Relaxed structures from a DFT study of a free-standing 1.14 nm thick (100) film of Rh (Fm-3m); 6 atomic layers

They can include metastable forms, forms that only their symmetry keeps from distorting, and reference structures, such as a clean host or a free molecule. Many lattices were held, and may come from another functional.

A film (6 Rh atoms), relaxed in PBEsol:
6
Lattice="2.6902 0 0 0 2.6902 0 0 0 24.5" pbc="T T F"
Rh 1.345 1.345 7.628
Rh 0 0 9.422
Rh 1.345 1.345 11.301
Rh 0 0 13.199
Rh 1.345 1.345 15.078
Rh 0 0 16.872

A film (6 Rh atoms), relaxed in r2SCAN:
6
Lattice="2.6902 0 0 0 2.6902 0 0 0 24.5" pbc="T T F"
Rh 1.345 1.345 7.571
Rh 0 0 9.391
Rh 1.345 1.345 11.292
Rh 0 0 13.208
Rh 1.345 1.345 15.109
Rh 0 0 16.929
